Relaxed crystal structures

LaHg2MoF6 (Fm-3m), relaxed in r2SCAN+U:
{"group": "Fm-3m", "cell": {"a": 8.944}, "sites": [["Hg", "8c", 0.25, 0.25, 0.25], ["La", "4a", 0, 0, 0], ["Mo", "4b", 0.5, 0.5, 0.5], ["F", "24e", 0.2669, 0, 0]]}

Rb2NaMoF6 (P4/mmm), relaxed in r2SCAN+U:
{"group": "P4/mmm", "cell": {"a": 6.156, "c": 4.259}, "sites": [["Rb", "2e", 0, 0.5, 0.5], ["Na", "1a", 0, 0, 0], ["Mo", "1c", 0.5, 0.5, 0], ["F", "1b", 0, 0, 0.5], ["F", "1d", 0.5, 0.5, 0.5], ["F", "4j", 0.2664, 0.2664, 0]]}
